Relaxed surfaces of Cd2SnO4 (Pbam)

Miller indices refer to the conventional cell with roughly a = 5.6 Å, b = 9.9 Å, c = 3.2 Å. A slab's termination, or an adsorbate's site, needn't be the most stable one. Unless it was free, the lattice is the bulk crystal's, which may come from another functional.

A (010) slab with H added as an adsorbate (8 Cd, 1 H, 16 O and 4 Sn atoms), relaxed in r2SCAN with the first 10 atoms held:
29
Lattice="-6.3994 0 0 -3.1997 -5.5867 0 0 0 23.1594" pbc="T T F"
O -8.002 -4.506 6.043
O -4.802 -4.506 6.043
Cd -6.402 -3.136 6.32
Cd -3.203 -3.136 6.32
O -6.402 -1.223 7.201
O -3.202 -1.223 7.201
Sn -4.801 -0.004 7.757
Sn -1.602 -0.005 7.756
O -6.401 -4.383 8.456
O -3.201 -4.383 8.456
O -4.801 -0.929 9.618
O -1.604 -0.929 9.618
Cd -6.401 -2.541 9.686
Cd -3.204 -2.528 9.722
Cd -3.202 -5.316 10.84
Cd -6.4 -5.297 10.929
O -8.023 -3.684 11.131
O -4.774 -3.687 11.14
O -3.202 -1.533 12.262
O -6.4 -1.411 12.318
Sn -4.84 -2.665 12.913
Sn -1.562 -2.664 12.904
O -6.404 -3.891 13.51
O -3.209 -3.859 13.905
Cd -3.199 -0.213 14.415
Cd -6.405 -0.401 14.624
H -3.195 -3.305 14.715
O -4.73 -1.696 14.702
O -1.678 -1.703 14.697

A (010) slab with H added as an adsorbate (8 Cd, 1 H, 16 O and 4 Sn atoms), relaxed in r2SCAN with the first 10 atoms held:
29
Lattice="-6.3994 0 0 -3.1997 -5.5867 0 0 0 23.1594" pbc="T T F"
O -8.002 -4.506 6.043
O -4.802 -4.506 6.043
Cd -6.402 -3.136 6.32
Cd -3.203 -3.136 6.32
O -6.402 -1.223 7.201
O -3.202 -1.223 7.201
Sn -4.801 -0.004 7.757
Sn -1.602 -0.005 7.756
O -6.401 -4.383 8.456
O -3.201 -4.383 8.456
O -4.801 -0.915 9.627
O -1.602 -0.921 9.622
Cd -6.39 -2.529 9.691
Cd -3.213 -2.529 9.692
Cd -6.383 -5.312 10.915
Cd -3.218 -5.313 10.915
O -8 -3.683 11.024
O -4.799 -3.635 11.111
O -6.437 -1.467 12.369
O -3.16 -1.467 12.367
Sn -1.6 -2.774 12.843
Sn -4.801 -2.726 12.972
O -6.421 -3.917 13.536
O -3.183 -3.913 13.541
Cd -6.325 -0.241 14.426
Cd -3.263 -0.243 14.429
O -4.798 -1.686 14.745
O -1.598 -1.691 14.775
H -1.606 -2.267 15.549

A (010) slab (8 Cd, 16 O and 4 Sn atoms), relaxed in r2SCAN with the first 10 atoms held:
28
Lattice="-6.3994 0 0 -3.1997 -5.5867 0 0 0 23.1594" pbc="T T F"
O -8.002 -4.506 6.043
O -4.802 -4.506 6.043
Cd -6.402 -3.136 6.32
Cd -3.203 -3.136 6.32
O -6.402 -1.223 7.201
O -3.202 -1.223 7.201
Sn -4.801 -0.004 7.757
Sn -1.602 -0.005 7.756
O -6.401 -4.383 8.456
O -3.201 -4.383 8.456
O -4.801 -0.94 9.599
O -1.602 -0.94 9.599
Cd -6.401 -2.548 9.746
Cd -3.202 -2.548 9.747
Cd -6.402 -5.343 10.912
Cd -3.202 -5.343 10.912
O -8.001 -3.734 11.06
O -4.801 -3.734 11.059
O -6.4 -1.59 12.199
O -3.201 -1.59 12.198
Sn -4.801 -2.798 12.901
Sn -1.602 -2.797 12.901
O -6.402 -4.012 13.461
O -3.202 -4.014 13.46
Cd -6.403 -0.343 14.339
Cd -3.202 -0.341 14.338
O -4.801 -1.71 14.612
O -1.603 -1.711 14.613
